Relaxed structures from a DFT study of Ti on Ta's site at the 1/2⟨111⟩ edge dislocation in Ta (Im-3m)

They can include metastable forms and reference structures, such as a clean host or a free molecule. Learned potentials proposed many of the starting structures, and made any amorphous part.

The defect in the dipole's cell (Ta413Ti), relaxed in PBEsol with the first 233 atoms held:
414
Lattice="32.7401 0 0 0.522 27.8847 -2.6796 0 0 8.0389" pbc="T T T"
Ta 11.855 17.828 -1.352
Ta 6.124 22.392 -1.351
Ta 9.01 22.459 -1.354
Ta 11.891 22.471 -1.352
Ta 3.021 26.77 -1.357
Ta 6.016 26.922 -1.368
Ta 8.977 27.024 -1.365
Ta 6.289 17.736 -1.341
Ta 9.064 17.816 -1.35
Ta 11.919 27.045 -1.347
Ta 14.866 26.98 -1.337
Ta 6.184 5.792 -0.051
Ta 9.29 5.956 -0.074
Ta 5.526 10.532 -0.064
Ta 8.22 10.731 -0.057
Ta 0.45 1.016 0.001
Ta 18.372 1.148 -0.014
Ta 3.452 1.175 -0.011
Ta 6.456 1.334 -0.024
Ta 15.372 1.312 -0.002
Ta 9.433 1.44 -0.022
Ta 12.394 1.43 0
Ta 24.4 5.441 -0.013
Ta 27.278 5.415 -0.011
Ta 30.16 5.448 -0.01
Ta 0.31 5.53 -0.017
Ta 21.514 5.519 -0.007
Ta 3.221 5.647 -0.031
Ta 18.609 5.633 0.006
Ta 15.654 5.775 0.022
Ta 32.836 10.195 -0.029
Ta 2.827 10.346 -0.049
Ta 16.301 10.52 0.037
Ta 13.612 10.721 0.035
Ta 10.917 10.816 -0.008
Ta 5.425 15.317 -0.012
Ta 8.166 15.443 -0.017
Ta 13.68 15.44 -0.005
Ta 10.923 15.487 -0.01
Ta 5.278 20.05 0.007
Ta 8.097 20.133 -0.005
Ta 13.757 20.134 -0.019
Ta 10.927 20.164 -0.012
Ta 5.075 24.625 -0.025
Ta 8.014 24.724 -0.022
Ta 13.852 24.733 -0.004
Ta 10.933 24.766 -0.014
Ta 12.561 5.95 0.053
Ta 7.46 8.271 1.176
Ta 10.058 8.4 1.231
Ta 26.304 3.124 1.326
Ta 29.222 3.143 1.336
Ta 23.382 3.18 1.318
Ta 32.152 3.226 1.341
Ta 20.44 3.291 1.316
Ta 2.375 3.358 1.334
Ta 17.459 3.445 1.331
Ta 5.379 3.523 1.317
Ta 14.437 3.62 1.349
Ta 8.407 3.675 1.308
Ta 11.422 3.705 1.332
Ta 26.337 7.727 1.329
Ta 29.168 7.74 1.324
Ta 23.509 7.775 1.338
Ta 31.992 7.807 1.313
Ta 2.052 7.918 1.29
Ta 4.8 8.064 1.252
Ta 4.556 12.866 1.307
Ta 7.261 13.045 1.297
Ta 10 13.134 1.318
Ta 7.211 17.77 1.335
Ta 9.994 17.827 1.328
Ta 12.784 17.816 1.326
Ta 4.193 22.325 1.336
Ta 7.087 22.419 1.327
Ta 9.971 22.469 1.326
Ta 12.85 22.462 1.329
Ta 4.022 26.824 1.318
Ta 15.854 26.941 1.343
Ta 7.006 26.964 1.311
Ta 9.959 27.041 1.319
Ta 12.899 27.032 1.338
Ta 20.7 7.869 1.353
Ta 17.931 8 1.388
Ta 15.235 8.176 1.435
Ta 15.479 12.982 1.357
Ta 12.756 13.113 1.352
Ta 4.455 17.65 1.35
Ta 12.629 8.385 1.503
Ta 4.202 5.692 2.644
Ta 7.202 5.856 2.614
Ta 10.363 5.958 2.646
Ta 1.011 10.242 2.645
Ta 3.728 10.404 2.624
Ta 6.424 10.602 2.617
Ta 9.121 10.777 2.63
Ta 1.449 1.067 2.677
Ta 4.454 1.229 2.664
Ta 16.371 1.258 2.674
Ta 7.45 1.376 2.654
Ta 13.385 1.398 2.68
Ta 10.42 1.453 2.664
Ta 25.359 5.426 2.667
Ta 28.238 5.42 2.67
Ta 22.477 5.488 2.669
Ta 31.122 5.47 2.668
Ta 1.277 5.566 2.659
Ta 19.581 5.592 2.681
Ta 16.645 5.724 2.694
Ta 13.601 5.907 2.734
Ta 17.199 10.456 2.713
Ta 14.51 10.66 2.716
Ta 11.815 10.803 2.696
Ta 3.613 15.205 2.676
Ta 6.336 15.366 2.664
Ta 14.595 15.405 2.675
Ta 9.084 15.467 2.664
Ta 11.843 15.481 2.672
Ta 6.216 20.083 2.682
Ta 9.04 20.15 2.671
Ta 11.871 20.161 2.666
Ta 3.096 24.533 2.661
Ta 6.058 24.664 2.655
Ta 8.988 24.746 2.66
Ta 14.828 24.707 2.678
Ta 11.906 24.763 2.67
Ta 8.321 8.349 3.827
Ta 5.696 8.124 3.917
Ta 27.276 3.122 4.009
Ta 21.424 3.248 3.995
Ta 24.357 3.154 4
Ta 30.196 3.165 4.017
Ta 0.395 3.265 4.02
Ta 3.371 3.411 4.008
Ta 18.457 3.39 4.005
Ta 6.389 3.582 3.99
Ta 15.448 3.561 4.022
Ta 9.412 3.696 3.997
Ta 12.428 3.689 4.02
Ta 27.281 7.724 4.008
Ta 0.189 7.84 3.988
Ta 21.633 7.833 4.026
Ta 24.45 7.754 4.015
Ta 30.111 7.757 4.001
Ta 2.975 7.963 3.957
Ta 10.906 8.393 4.021
Ta 2.755 12.745 3.994
Ta 5.456 12.93 3.983
Ta 8.17 13.087 3.979
Ta 10.92 13.139 4.009
Ta 13.668 13.081 4.038
Ta 5.37 17.695 4.024
Ta 8.136 17.797 4.011
Ta 10.925 17.831 4.008
Ta 13.711 17.797 4.004
Ta 5.159 22.36 4.012
Ta 8.049 22.442 4.005
Ta 13.809 22.446 4.009
Ta 10.931 22.473 4.006
Ta 2.019 26.716 4.007
Ta 5.021 26.875 3.994
Ta 16.845 26.896 4.022
Ta 7.993 26.998 3.992
Ta 10.939 27.048 4.005
Ta 13.882 27.01 4.021
Ta 18.849 7.953 4.055
Ta 16.126 8.109 4.093
Ta 13.497 8.335 4.184
Ta 17.372 1.202 5.349
Ta 5.456 1.284 5.339
Ta 8.444 1.413 5.335
Ta 26.318 5.417 5.347
Ta 29.198 5.43 5.35
Ta 23.439 5.462 5.347
Ta 32.085 5.498 5.346
Ta 2.246 5.605 5.333
Ta 5.189 5.74 5.317
Ta 8.249 5.922 5.276
Ta 1.921 10.292 5.318
Ta 4.627 10.466 5.299
Ta 7.32 10.672 5.3
Ta 10.018 10.806 5.327
Ta 7.25 15.409 5.342
Ta 10.004 15.482 5.346
Ta 12.814 20.15 5.343
Ta 9.983 20.16 5.349
Ta 4.088 24.581 5.337
Ta 7.038 24.697 5.336
Ta 9.961 24.76 5.342
Ta 32.195 0.968 5.363
Ta 2.45 1.121 5.352
Ta 11.407 1.449 5.353
Ta 14.378 1.357 5.36
Ta 20.549 5.554 5.356
Ta 17.63 5.677 5.368
Ta 14.644 5.837 5.394
Ta 11.507 5.959 5.377
Ta 18.097 10.394 5.388
Ta 15.404 10.589 5.397
Ta 12.712 10.77 5.39
Ta 4.518 15.263 5.351
Ta 12.762 15.465 5.354
Ta 4.345 20.013 5.374
Ta 7.156 20.11 5.358
Ta 12.879 24.753 5.352
Ta 9.189 8.391 6.52
Ta 3.892 8.011 6.624
Ta 6.586 8.191 6.572
Ta 25.331 3.135 6.682
Ta 28.249 3.129 6.692
Ta 22.405 3.211 6.675
Ta 31.172 3.193 6.699
Ta 1.382 3.31 6.697
Ta 19.451 3.338 6.679
Ta 4.373 3.466 6.682
Ta 16.456 3.501 6.696
Ta 7.401 3.637 6.664
Ta 10.419 3.708 6.684
Ta 13.432 3.663 6.708
Ta 25.393 7.737 6.691
Ta 28.225 7.728 6.686
Ta 22.569 7.802 6.701
Ta 31.052 7.78 6.677
Ta 1.123 7.877 6.66
Ta 19.771 7.909 6.722
Ta 3.656 12.804 6.67
Ta 6.357 12.991 6.659
Ta 14.575 13.037 6.719
Ta 9.083 13.117 6.666
Ta 11.839 13.132 6.7
Ta 17.023 8.051 6.76
Ta 14.357 8.252 6.83
Ta 11.758 8.401 6.805
Ta 25.492 17.109 -1.394
Ta 22.804 17.296 -1.402
Ta 20.111 17.49 -1.391
Ta 17.393 17.652 -1.372
Ta 14.638 17.77 -1.359
Ta 26.732 21.928 -1.369
Ta 23.579 22.046 -1.391
Ta 20.587 22.207 -1.369
Ta 17.664 22.332 -1.358
Ta 14.772 22.424 -1.351
Ta 26.802 26.434 -1.355
Ta 23.835 26.524 -1.365
Ta 20.842 26.68 -1.355
Ta 28.177 17.083 -1.32
Ta 30.876 17.229 -1.302
Ta 0.831 17.43 -1.304
Ta 3.541 17.6 -1.323
Ta 29.981 21.978 -1.285
Ta 33.025 22.151 -1.325
Ta 3.224 22.283 -1.339
Ta 29.767 26.479 -1.339
Ta 32.757 26.608 -1.345
Ta 17.843 26.845 -1.341
Ta 24.699 19.542 -0.194
Ta 22.085 19.776 -0.09
Ta 19.363 19.933 -0.055
Ta 27.27 0.839 -0.009
Ta 24.328 0.875 -0.025
Ta 30.217 0.892 0.003
Ta 21.367 0.988 -0.027
Ta 24.496 10.09 -0.008
Ta 27.283 10.056 -0.012
Ta 30.072 10.094 -0.015
Ta 21.73 10.191 0.004
Ta 18.999 10.337 0.022
Ta 27.288 14.745 -0.01
Ta 24.54 14.804 -0.041
Ta 30.035 14.807 0.02
Ta 21.826 14.962 -0.037
Ta 32.746 14.968 0.013
Ta 2.708 15.149 0.002
Ta 19.127 15.146 -0.023
Ta 16.417 15.313 -0.01
Ta 27.27 19.49 0.014
Ta 2.484 19.926 0.036
Ta 16.577 20.053 -0.028
Ta 25.791 24.189 -0.019
Ta 28.805 24.192 0
Ta 22.77 24.32 -0.025
Ta 31.829 24.314 0.002
Ta 2.101 24.48 -0.014
Ta 19.76 24.493 -0.007
Ta 16.788 24.637 0.002
Ta 32.494 19.773 0.073
Ta 29.858 19.553 0.162
Ta 26.363 12.404 1.325
Ta 29.124 12.422 1.333
Ta 23.611 12.48 1.321
Ta 31.87 12.528 1.331
Ta 20.883 12.626 1.331
Ta 1.852 12.689 1.319
Ta 18.179 12.798 1.346
Ta 26.381 17.081 1.307
Ta 23.698 17.228 1.279
Ta 21.011 17.429 1.285
Ta 18.304 17.602 1.302
Ta 15.559 17.736 1.318
Ta 24.641 21.953 1.268
Ta 21.576 22.161 1.305
Ta 18.631 22.293 1.317
Ta 15.733 22.398 1.328
Ta 27.79 26.433 1.334
Ta 24.829 26.481 1.317
Ta 30.761 26.516 1.341
Ta 21.844 26.622 1.321
Ta 1.019 26.662 1.331
Ta 18.842 26.79 1.335
Ta 29.069 17.121 1.374
Ta 31.767 17.302 1.381
Ta 1.729 17.492 1.372
Ta 27.903 21.926 1.357
Ta 31.024 22.046 1.373
Ta 1.27 22.195 1.351
Ti 25.564 19.489 2.487
Ta 25.451 14.77 2.646
Ta 22.729 14.904 2.638
Ta 23.004 19.712 2.553
Ta 20.298 19.887 2.611
Ta 17.516 20.017 2.644
Ta 23.787 24.253 2.645
Ta 28.25 0.848 2.677
Ta 22.357 0.943 2.651
Ta 25.31 0.853 2.658
Ta 31.204 0.927 2.684
Ta 19.372 1.093 2.661
Ta 25.423 10.07 2.669
Ta 28.214 10.061 2.668
Ta 30.997 10.122 2.661
Ta 22.649 10.151 2.679
Ta 19.905 10.285 2.695
Ta 28.207 14.753 2.68
Ta 30.941 14.852 2.699
Ta 0.906 15.031 2.688
Ta 20.029 15.089 2.652
Ta 17.323 15.261 2.666
Ta 0.641 19.829 2.741
Ta 3.408 19.972 2.703
Ta 14.701 20.111 2.658
Ta 26.798 24.171 2.672
Ta 29.81 24.217 2.69
Ta 20.759 24.436 2.666
Ta 32.836 24.37 2.677
Ta 17.774 24.593 2.68
Ta 28.071 19.487 2.799
Ta 30.685 19.641 2.805
Ta 25.679 21.916 3.948
Ta 24.527 12.446 4
Ta 27.284 12.399 4.008
Ta 30.042 12.45 4.014
Ta 21.789 12.574 4.007
Ta 32.781 12.578 4.008
Ta 19.079 12.74 4.021
Ta 16.38 12.922 4.033
Ta 27.285 17.066 4.011
Ta 24.596 17.172 3.954
Ta 21.911 17.367 3.958
Ta 2.634 17.547 4.042
Ta 19.213 17.551 3.974
Ta 16.478 17.696 3.992
Ta 22.574 22.103 3.973
Ta 32.029 22.101 4.041
Ta 2.25 22.241 4.025
Ta 19.609 22.251 3.992
Ta 16.698 22.366 4.004
Ta 28.776 26.449 4.019
Ta 25.817 26.451 3.998
Ta 22.844 26.568 3.997
Ta 31.755 26.558 4.019
Ta 19.842 26.734 4.01
Ta 29.977 17.169 4.054
Ta 32.67 17.366 4.058
Ta 28.926 21.935 4.073
Ta 26.435 19.484 5.241
Ta 23.846 19.635 5.196
Ta 26.29 0.84 5.344
Ta 23.344 0.904 5.332
Ta 20.371 1.037 5.336
Ta 26.352 10.059 5.348
Ta 29.144 10.073 5.346
Ta 31.918 10.156 5.336
Ta 23.63 14.847 5.315
Ta 26.365 14.751 5.339
Ta 20.927 15.027 5.328
Ta 18.226 15.204 5.34
Ta 21.187 19.834 5.278
Ta 18.44 19.978 5.314
Ta 15.641 20.085 5.334
Ta 24.788 24.213 5.327
Ta 21.765 24.378 5.34
Ta 29.232 0.866 5.36
Ta 23.57 10.118 5.355
Ta 20.815 10.236 5.368
Ta 29.123 14.774 5.373
Ta 31.846 14.907 5.376
Ta 1.808 15.09 5.365
Ta 15.508 15.362 5.352
Ta 31.603 19.707 5.448
Ta 1.567 19.879 5.406
Ta 27.797 24.18 5.354
Ta 30.816 24.257 5.369
Ta 1.102 24.425 5.351
Ta 18.765 24.545 5.356
Ta 15.807 24.675 5.36
Ta 28.999 19.5 5.526
Ta 25.445 12.419 6.681
Ta 28.204 12.406 6.69
Ta 22.699 12.524 6.682
Ta 30.957 12.485 6.693
Ta 0.948 12.631 6.684
Ta 19.98 12.682 6.696
Ta 17.279 12.858 6.709

The defect in the dipole's cell (Ta413Ti), relaxed in PBEsol with the first 233 atoms held:
414
Lattice="32.7401 0 0 0.522 27.8847 -2.6796 0 0 8.0389" pbc="T T T"
Ta 11.855 17.828 -1.352
Ta 14.636 17.769 -1.359
Ta 14.77 22.425 -1.352
Ta 9.01 22.459 -1.354
Ta 11.891 22.471 -1.352
Ta 6.016 26.922 -1.368
Ta 8.977 27.024 -1.365
Ta 6.289 17.736 -1.341
Ta 9.064 17.816 -1.35
Ta 11.919 27.045 -1.347
Ta 14.866 26.98 -1.337
Ta 6.184 5.792 -0.051
Ta 9.29 5.956 -0.074
Ta 5.526 10.532 -0.064
Ta 8.22 10.731 -0.057
Ta 18.372 1.148 -0.014
Ta 3.452 1.175 -0.011
Ta 6.456 1.334 -0.024
Ta 15.372 1.312 -0.002
Ta 9.433 1.44 -0.022
Ta 12.394 1.43 0
Ta 24.4 5.441 -0.013
Ta 30.16 5.448 -0.01
Ta 0.31 5.53 -0.017
Ta 21.514 5.519 -0.007
Ta 3.221 5.647 -0.031
Ta 18.609 5.633 0.006
Ta 15.654 5.775 0.022
Ta 24.496 10.09 -0.008
Ta 27.282 10.057 -0.012
Ta 30.071 10.093 -0.016
Ta 21.73 10.191 0.004
Ta 32.836 10.195 -0.029
Ta 2.827 10.346 -0.049
Ta 18.999 10.337 0.022
Ta 16.301 10.52 0.037
Ta 13.612 10.721 0.035
Ta 10.917 10.816 -0.008
Ta 5.425 15.317 -0.012
Ta 16.416 15.313 -0.011
Ta 8.166 15.443 -0.017
Ta 13.68 15.44 -0.005
Ta 10.923 15.487 -0.01
Ta 8.097 20.133 -0.005
Ta 13.757 20.134 -0.019
Ta 16.574 20.053 -0.031
Ta 10.927 20.164 -0.012
Ta 8.014 24.724 -0.022
Ta 13.852 24.733 -0.004
Ta 10.933 24.766 -0.014
Ta 12.561 5.95 0.053
Ta 7.46 8.271 1.176
Ta 10.058 8.4 1.231
Ta 20.44 3.291 1.316
Ta 2.375 3.358 1.334
Ta 17.459 3.445 1.331
Ta 5.379 3.523 1.317
Ta 14.437 3.62 1.349
Ta 8.407 3.675 1.308
Ta 11.422 3.705 1.332
Ta 26.337 7.727 1.329
Ta 29.168 7.74 1.324
Ta 23.509 7.775 1.338
Ta 31.992 7.807 1.313
Ta 2.052 7.918 1.29
Ta 4.8 8.064 1.252
Ta 20.884 12.626 1.33
Ta 1.853 12.686 1.319
Ta 18.179 12.797 1.345
Ta 4.556 12.866 1.307
Ta 7.261 13.045 1.297
Ta 10 13.134 1.318
Ta 15.557 17.735 1.316
Ta 7.211 17.77 1.335
Ta 9.994 17.827 1.328
Ta 12.784 17.816 1.326
Ta 7.087 22.419 1.327
Ta 15.732 22.398 1.326
Ta 9.971 22.469 1.326
Ta 12.85 22.462 1.329
Ta 15.854 26.941 1.343
Ta 7.006 26.964 1.311
Ta 9.959 27.041 1.319
Ta 12.899 27.032 1.338
Ta 20.7 7.869 1.353
Ta 17.931 8 1.388
Ta 15.235 8.176 1.435
Ta 15.479 12.982 1.357
Ta 12.756 13.113 1.352
Ta 12.629 8.385 1.503
Ta 4.202 5.692 2.644
Ta 7.202 5.856 2.614
Ta 10.363 5.958 2.646
Ta 1.011 10.242 2.645
Ta 3.728 10.404 2.624
Ta 6.424 10.602 2.617
Ta 9.121 10.777 2.63
Ta 4.454 1.229 2.664
Ta 16.371 1.258 2.674
Ta 7.45 1.376 2.654
Ta 13.385 1.398 2.68
Ta 10.42 1.453 2.664
Ta 25.359 5.426 2.667
Ta 28.238 5.42 2.67
Ta 22.477 5.488 2.669
Ta 31.122 5.47 2.668
Ta 1.277 5.566 2.659
Ta 19.581 5.592 2.681
Ta 16.645 5.724 2.694
Ta 13.601 5.907 2.734
Ta 25.423 10.071 2.669
Ta 28.213 10.061 2.667
Ta 30.996 10.12 2.661
Ta 22.649 10.151 2.679
Ta 19.905 10.285 2.695
Ta 17.199 10.456 2.713
Ta 14.51 10.66 2.716
Ta 11.815 10.803 2.696
Ta 17.322 15.259 2.665
Ta 6.336 15.366 2.664
Ta 14.595 15.405 2.675
Ta 9.084 15.467 2.664
Ta 11.843 15.481 2.672
Ta 9.04 20.15 2.671
Ta 14.699 20.112 2.657
Ta 11.871 20.161 2.666
Ta 8.988 24.746 2.66
Ta 14.828 24.707 2.678
Ta 11.906 24.763 2.67
Ta 8.321 8.349 3.827
Ta 5.696 8.124 3.917
Ta 3.371 3.411 4.008
Ta 18.457 3.39 4.005
Ta 6.389 3.582 3.99
Ta 15.448 3.561 4.022
Ta 9.412 3.696 3.997
Ta 12.428 3.689 4.02
Ta 27.281 7.724 4.008
Ta 0.189 7.84 3.988
Ta 21.633 7.833 4.026
Ta 24.45 7.754 4.015
Ta 30.111 7.757 4.001
Ta 2.975 7.963 3.957
Ta 10.906 8.393 4.021
Ta 2.755 12.745 3.994
Ta 19.079 12.739 4.021
Ta 5.456 12.93 3.983
Ta 16.379 12.921 4.033
Ta 8.17 13.087 3.979
Ta 10.92 13.139 4.009
Ta 13.668 13.081 4.038
Ta 16.476 17.695 3.991
Ta 8.136 17.797 4.011
Ta 10.925 17.831 4.008
Ta 13.711 17.797 4.004
Ta 8.049 22.442 4.005
Ta 13.809 22.446 4.009
Ta 10.931 22.473 4.006
Ta 16.845 26.896 4.022
Ta 7.993 26.998 3.992
Ta 10.939 27.048 4.005
Ta 13.882 27.01 4.021
Ta 18.849 7.953 4.055
Ta 16.126 8.109 4.093
Ta 13.497 8.335 4.184
Ta 17.372 1.202 5.349
Ta 5.456 1.284 5.339
Ta 8.444 1.413 5.335
Ta 26.318 5.417 5.347
Ta 29.198 5.43 5.35
Ta 23.439 5.462 5.347
Ta 32.085 5.498 5.346
Ta 2.246 5.605 5.333
Ta 5.189 5.74 5.317
Ta 8.249 5.922 5.276
Ta 26.352 10.06 5.348
Ta 29.143 10.073 5.346
Ta 31.918 10.155 5.336
Ta 1.921 10.292 5.318
Ta 4.627 10.466 5.299
Ta 7.32 10.672 5.3
Ta 10.018 10.806 5.327
Ta 18.225 15.203 5.339
Ta 7.25 15.409 5.342
Ta 10.004 15.482 5.346
Ta 12.814 20.15 5.343
Ta 15.638 20.085 5.333
Ta 9.983 20.16 5.349
Ta 7.038 24.697 5.336
Ta 9.961 24.76 5.342
Ta 11.407 1.449 5.353
Ta 14.378 1.357 5.36
Ta 20.549 5.554 5.356
Ta 17.63 5.677 5.368
Ta 14.644 5.837 5.394
Ta 11.507 5.959 5.377
Ta 23.571 10.117 5.355
Ta 20.815 10.236 5.369
Ta 18.097 10.394 5.388
Ta 15.404 10.589 5.397
Ta 12.712 10.77 5.39
Ta 4.518 15.263 5.351
Ta 15.508 15.362 5.352
Ta 12.762 15.465 5.354
Ta 7.156 20.11 5.358
Ta 15.805 24.675 5.359
Ta 12.879 24.753 5.352
Ta 9.189 8.391 6.52
Ta 3.892 8.011 6.624
Ta 6.586 8.191 6.572
Ta 1.382 3.31 6.697
Ta 19.451 3.338 6.679
Ta 4.373 3.466 6.682
Ta 16.456 3.501 6.696
Ta 7.401 3.637 6.664
Ta 10.419 3.708 6.684
Ta 13.432 3.663 6.708
Ta 25.393 7.737 6.691
Ta 28.225 7.728 6.686
Ta 22.569 7.802 6.701
Ta 31.052 7.78 6.677
Ta 1.123 7.877 6.66
Ta 19.771 7.909 6.722
Ta 19.98 12.682 6.695
Ta 3.656 12.804 6.67
Ta 17.279 12.858 6.708
Ta 6.357 12.991 6.659
Ta 14.575 13.037 6.719
Ta 9.083 13.117 6.666
Ta 11.839 13.132 6.7
Ta 17.023 8.051 6.76
Ta 14.357 8.252 6.83
Ta 11.758 8.401 6.805
Ta 25.498 17.122 -1.397
Ta 22.805 17.298 -1.401
Ta 20.111 17.491 -1.392
Ta 17.392 17.649 -1.373
Ta 26.676 21.926 -1.403
Ta 23.55 22.052 -1.399
Ta 20.575 22.208 -1.373
Ta 17.659 22.331 -1.36
Ta 6.124 22.392 -1.35
Ta 26.802 26.434 -1.356
Ta 23.831 26.529 -1.363
Ta 20.837 26.684 -1.352
Ta 3.019 26.769 -1.357
Ta 28.19 17.089 -1.332
Ta 30.887 17.214 -1.306
Ta 0.84 17.423 -1.303
Ta 3.547 17.599 -1.323
Ta 29.952 21.964 -1.279
Ta 33.02 22.15 -1.322
Ta 3.224 22.286 -1.338
Ta 29.765 26.471 -1.338
Ta 32.752 26.603 -1.342
Ta 17.84 26.846 -1.341
Ta 24.718 19.557 -0.188
Ta 22.085 19.777 -0.093
Ta 19.36 19.93 -0.058
Ta 27.271 0.839 -0.009
Ta 24.33 0.874 -0.026
Ta 30.215 0.888 0.004
Ta 0.449 1.014 0.001
Ta 21.366 0.99 -0.026
Ta 27.278 5.415 -0.011
Ta 24.541 14.808 -0.044
Ta 27.287 14.753 -0.016
Ta 30.036 14.802 0.016
Ta 21.828 14.966 -0.037
Ta 32.75 14.958 0.012
Ta 2.711 15.146 0.001
Ta 19.127 15.146 -0.025
Ta 27.306 19.516 -0.029
Ta 2.494 19.927 0.038
Ta 5.279 20.05 0.007
Ta 25.783 24.191 -0.022
Ta 28.788 24.195 0.001
Ta 22.757 24.325 -0.023
Ta 31.816 24.303 0.006
Ta 2.098 24.48 -0.014
Ta 19.749 24.497 -0.008
Ta 5.074 24.625 -0.024
Ta 16.785 24.638 0.001
Ta 32.514 19.765 0.078
Ta 29.894 19.534 0.17
Ta 26.304 3.124 1.326
Ta 29.222 3.142 1.335
Ta 23.383 3.179 1.318
Ta 32.152 3.225 1.34
Ta 26.363 12.409 1.323
Ta 29.121 12.423 1.331
Ta 23.612 12.483 1.32
Ta 31.869 12.523 1.331
Ta 26.395 17.095 1.294
Ta 23.699 17.228 1.28
Ta 21.009 17.43 1.283
Ta 18.302 17.6 1.301
Ti 27.818 21.943 1.342
Ta 24.578 21.981 1.262
Ta 21.556 22.161 1.303
Ta 4.192 22.325 1.337
Ta 18.625 22.292 1.315
Ta 27.789 26.431 1.331
Ta 24.826 26.487 1.316
Ta 30.758 26.509 1.341
Ta 21.838 26.628 1.323
Ta 1.015 26.659 1.332
Ta 4.021 26.824 1.319
Ta 18.838 26.792 1.335
Ta 29.087 17.118 1.366
Ta 31.785 17.283 1.377
Ta 1.741 17.486 1.371
Ta 4.456 17.649 1.35
Ta 31.012 22.027 1.384
Ta 1.269 22.198 1.351
Ta 25.585 19.501 2.488
Ta 25.451 14.778 2.642
Ta 22.729 14.905 2.639
Ta 22.977 19.712 2.566
Ta 20.278 19.884 2.61
Ta 17.508 20.015 2.643
Ta 23.767 24.268 2.648
Ta 28.251 0.846 2.676
Ta 22.357 0.944 2.653
Ta 25.311 0.854 2.657
Ta 31.203 0.924 2.684
Ta 1.448 1.066 2.677
Ta 19.371 1.094 2.662
Ta 28.205 14.759 2.676
Ta 30.944 14.844 2.698
Ta 0.91 15.023 2.687
Ta 20.028 15.088 2.65
Ta 3.614 15.205 2.676
Ta 28.162 19.519 2.748
Ta 0.672 19.826 2.743
Ta 3.417 19.972 2.705
Ta 6.216 20.083 2.682
Ta 26.787 24.186 2.662
Ta 29.794 24.207 2.685
Ta 20.747 24.443 2.666
Ta 32.828 24.364 2.677
Ta 3.094 24.532 2.661
Ta 17.769 24.594 2.679
Ta 6.058 24.664 2.655
Ta 30.758 19.611 2.825
Ta 25.634 21.938 3.939
Ta 27.276 3.122 4.009
Ta 21.425 3.248 3.995
Ta 24.358 3.153 4
Ta 30.196 3.164 4.017
Ta 0.394 3.264 4.02
Ta 24.527 12.448 3.999
Ta 27.283 12.404 4.005
Ta 30.039 12.447 4.012
Ta 21.79 12.574 4.005
Ta 32.78 12.573 4.007
Ta 27.292 17.082 3.996
Ta 24.598 17.168 3.96
Ta 21.907 17.366 3.959
Ta 2.641 17.545 4.045
Ta 19.209 17.547 3.974
Ta 5.371 17.695 4.024
Ta 22.546 22.113 3.975
Ta 32.027 22.096 4.046
Ta 2.248 22.243 4.027
Ta 19.596 22.251 3.99
Ta 5.159 22.361 4.012
Ta 16.694 22.366 4.003
Ta 28.775 26.443 4.018
Ta 25.815 26.455 3.997
Ta 22.838 26.574 3.998
Ta 31.754 26.553 4.02
Ta 2.017 26.715 4.007
Ta 19.837 26.738 4.011
Ta 5.02 26.875 3.994
Ta 29.987 17.158 4.052
Ta 32.681 17.355 4.059
Ta 28.931 21.931 4.08
Ta 26.457 19.487 5.218
Ta 23.856 19.639 5.208
Ta 26.292 0.841 5.343
Ta 23.345 0.907 5.332
Ta 20.37 1.04 5.337
Ta 26.367 14.76 5.332
Ta 23.632 14.851 5.315
Ta 20.928 15.028 5.326
Ta 21.186 19.834 5.277
Ta 18.437 19.975 5.313
Ta 24.773 24.224 5.327
Ta 27.787 24.174 5.35
Ta 21.749 24.387 5.341
Ta 4.088 24.581 5.337
Ta 29.233 0.863 5.36
Ta 32.193 0.966 5.363
Ta 2.449 1.12 5.353
Ta 29.123 14.775 5.367
Ta 31.849 14.896 5.376
Ta 1.81 15.086 5.363
Ta 1.577 19.879 5.411
Ta 4.346 20.014 5.374
Ta 30.805 24.249 5.37
Ta 1.096 24.423 5.352
Ta 18.757 24.548 5.356
Ta 29.021 19.497 5.512
Ta 31.624 19.697 5.465
Ta 25.331 3.134 6.682
Ta 28.249 3.127 6.692
Ta 22.405 3.211 6.675
Ta 31.172 3.192 6.699
Ta 25.444 12.424 6.68
Ta 28.202 12.409 6.687
Ta 22.699 12.525 6.682
Ta 30.956 12.481 6.692
Ta 0.948 12.628 6.683
